Relaxed surfaces of Ba2GePdO6 (Fm-3m)

Miller indices refer to the conventional cell with roughly a = 7.9 Å. A slab's termination, or an adsorbate's site, needn't be the most stable one. Unless it was free, the lattice is the bulk crystal's, which may come from another functional.

A (100) slab (12 Ba, 6 Ge, 36 O and 6 Pd atoms), relaxed in r2SCAN+rVV10 with the first 20 atoms held:
60
Lattice="5.6121 0 0 0 11.2243 0 0 0 25.787" pbc="T T F"
Ba 2.806 0 11.934
Ba 0 2.806 11.934
O 2.806 2.806 11.868
Ba 2.806 5.612 11.934
Ba 0 8.418 11.934
O 2.806 8.418 11.868
O 0 0 12.001
O 0 5.612 12.001
Ge 0 0 13.919
O 1.356 1.356 13.919
O 4.256 1.356 13.919
Pd 2.806 2.806 13.919
O 1.356 4.256 13.919
O 4.256 4.256 13.919
Ge 0 5.612 13.919
O 1.356 6.968 13.919
O 4.256 6.968 13.919
Pd 2.806 8.418 13.919
O 1.356 9.868 13.919
O 4.256 9.868 13.919
O 0 0 7.935
O 0 5.612 7.933
Ba 2.806 0.003 8.056
Ba 0 2.807 8.06
O 2.806 2.806 8.076
Ba 2.806 5.609 8.056
Ba 0 8.417 8.051
O 2.806 8.417 8.055
O 1.436 1.435 9.891
O 4.176 1.435 9.891
Ge 2.806 2.806 9.928
O 1.436 4.177 9.891
O 4.176 4.177 9.89
Pd 0 5.613 9.94
O 1.44 7.052 9.887
O 4.173 7.052 9.887
Ge 2.806 8.418 9.904
O 1.44 9.784 9.886
O 4.173 9.784 9.885
Pd 0 11.223 9.939
Ba 2.787 5.558 15.842
O 5.606 5.612 15.753
Ba 5.587 2.87 15.878
Ba 5.609 8.369 15.91
O 0.085 11.184 15.899
Ba 2.825 11.212 15.914
O 2.803 2.791 15.951
O 2.762 8.446 16.048
Ge 2.704 2.896 17.799
Ge 2.843 7.96 17.82
O 1.376 4.093 17.934
O 4.321 7.093 17.949
O 4.385 9.979 17.898
Pd 5.507 0.422 17.955
O 1.601 1.406 18.001
O 4.009 4.308 17.993
O 4.22 1.95 18.145
Pd 5.57 5.507 18.071
O 1.356 7.134 18.051
O 3.1 9.645 18.516

A (211) slab (14 Ba, 7 Ge, 42 O and 7 Pd atoms), relaxed in r2SCAN+rVV10:
70
Lattice="5.6121 0 0 0 13.7469 0 0 0 27.1945" pbc="T T F"
O 2.731 10.587 7.419
O 2.728 3.747 7.641
Ba 2.72 1.324 8.537
Ba 2.726 8.09 8.712
Pd 2.73 11.824 8.67
O 5.529 1.154 8.836
O 5.531 8.101 8.853
Ge 2.723 4.711 9.023
O 1.334 5.709 9.398
O 4.106 5.713 9.408
O 1.253 12.562 9.567
O 4.21 12.557 9.573
Ge 5.528 0.119 10.278
O 2.722 3.377 10.289
Ba 5.528 3.436 10.342
Pd 5.531 6.887 10.345
Ba 5.533 10.277 10.388
O 2.726 10.129 10.474
O 4.11 1.122 11.049
O 1.333 1.123 11.051
O 1.363 7.969 11.189
O 4.092 7.972 11.193
O 5.534 12.698 11.881
Pd 2.723 2.261 11.986
Ge 2.726 9.161 11.996
Ba 2.725 12.572 11.983
O 5.532 5.615 12.089
Ba 2.726 5.748 12.07
O 1.342 10.282 12.74
O 4.107 10.283 12.741
O 1.285 3.449 12.77
O 4.163 3.448 12.77
O 2.724 8.102 13.549
O 2.724 1.063 13.646
Ba 5.531 1.148 13.581
Ge 5.532 4.582 13.597
Ba 5.531 8.017 13.613
Pd 5.531 11.456 13.597
O 1.285 5.716 14.425
O 4.163 5.717 14.424
O 1.342 12.63 14.455
O 4.107 12.629 14.454
Ba 2.726 3.417 15.124
O 5.532 3.549 15.106
Ge 2.726 0.004 15.198
Pd 2.723 6.904 15.208
Ba 2.725 10.339 15.211
O 5.534 10.214 15.313
O 1.363 1.196 16.005
O 4.092 1.192 16.002
O 1.333 8.042 16.144
O 4.11 8.042 16.146
O 2.726 12.782 16.72
Pd 5.531 2.277 16.849
Ba 5.533 12.634 16.806
Ba 5.528 5.728 16.852
O 2.722 5.788 16.906
Ge 5.528 9.045 16.917
O 1.253 10.35 17.628
O 4.21 10.354 17.622
O 1.334 3.455 17.797
O 4.106 3.452 17.787
Ge 2.723 4.454 18.171
O 5.531 1.063 18.342
O 5.529 8.011 18.358
Ba 2.726 1.074 18.483
Pd 2.73 11.087 18.525
Ba 2.72 7.841 18.657
O 2.728 5.418 19.554
O 2.731 12.325 19.775

A (110) slab (8 Ba, 4 Ge, 24 O and 4 Pd atoms), relaxed in r2SCAN+rVV10:
40
Lattice="5.6121 0 0 0 7.9368 0 0 0 27.1177" pbc="T T F"
O 1.321 0 8.078
O 4.291 0 8.078
O 2.806 2.41 8.874
O 2.806 5.527 8.874
Pd 2.806 0 9.109
Ba 0 1.915 9.24
Ba 0 6.022 9.24
Ge 2.806 3.968 9.636
O 1.359 3.968 10.667
O 4.254 3.968 10.667
O 1.358 0 10.789
O 4.254 0 10.789
Ge 0 0 12.06
O 0 1.924 12.112
O 0 6.012 12.112
Ba 2.806 1.928 12.199
Pd 0 3.968 12.189
Ba 2.806 6.009 12.199
O 1.351 0 13.525
O 4.261 0 13.525
O 1.455 3.968 13.593
O 4.157 3.968 13.593
Pd 2.806 0 14.929
Ba 0 2.04 14.919
Ba 0 5.897 14.919
O 2.806 2.044 15.006
O 2.806 5.893 15.006
Ge 2.806 3.968 15.057
O 1.448 3.968 16.329
O 4.164 3.968 16.329
O 1.448 0 16.451
O 4.165 0 16.451
Ge 0 0 17.482
Ba 2.806 2.054 17.877
Ba 2.806 5.883 17.877
Pd 0 3.968 18.009
O 0 1.559 18.243
O 0 6.378 18.243
O 1.485 3.968 19.04
O 4.127 3.968 19.04

A (210) slab (12 Ba, 6 Ge, 36 O and 6 Pd atoms), relaxed in r2SCAN+rVV10 with the first 24 atoms held:
60
Lattice="7.9368 0 0 -3.9684 8.8736 0 0 0 26.5074" pbc="T T F"
O 0 8.814 11.449
O 0 0.059 11.509
Ba -1.984 4.437 11.479
Ba 1.984 4.437 11.479
O 0 6.241 12.307
Ge 0 1.775 12.366
O 1.918 1.775 12.366
Pd 3.968 1.775 12.366
O 6.019 1.775 12.366
O 3.968 6.182 12.425
O 0 3.49 13.224
O 3.968 3.609 13.283
Ba -1.984 7.986 13.254
Ba 1.984 7.986 13.254
O 0 0.917 14.082
O -2.05 5.324 14.141
Pd 0 5.324 14.141
O 2.05 5.324 14.141
Ge 3.968 5.324 14.141
O 3.968 0.858 14.2
Ba 1.984 2.662 15.028
Ba 5.953 2.662 15.028
O 3.968 7.04 14.999
O 0 7.158 15.058
O 0.054 2.042 7.891
Ba -1.999 6.346 8.012
O 5.478 3.56 8.254
O 2.337 3.389 8.434
Pd 0.126 3.615 8.754
O -0.093 7.972 8.914
O 4.069 7.995 8.859
Ge 3.926 3.723 9.024
Ba 6.019 0.796 9.487
Ba 1.958 0.894 9.679
O -0.066 5.391 9.67
O 4.075 5.361 9.676
O 4.04 2.608 10.459
Ge 0.087 7.131 10.49
O -1.961 7.088 10.556
Pd 3.966 7.148 10.593
O -0.022 2.595 10.712
O 1.932 7.115 10.658
O 3.99 4.504 15.796
O -1.932 8.857 15.849
Pd 3.971 8.824 15.914
O 5.929 0.011 15.952
O -0.071 4.49 16.048
Ge -0.087 8.842 16.018
O -0.107 1.737 16.831
O 4.034 1.708 16.838
Ba 2.01 6.205 16.828
Ba -2.051 6.302 17.02
Ge 0.042 3.376 17.483
O 0.093 8.001 17.593
O 3.868 7.978 17.648
Pd 3.843 3.484 17.753
O 1.631 3.71 18.074
O -1.509 3.539 18.254
Ba 5.968 0.753 18.496
O 3.914 5.057 18.616
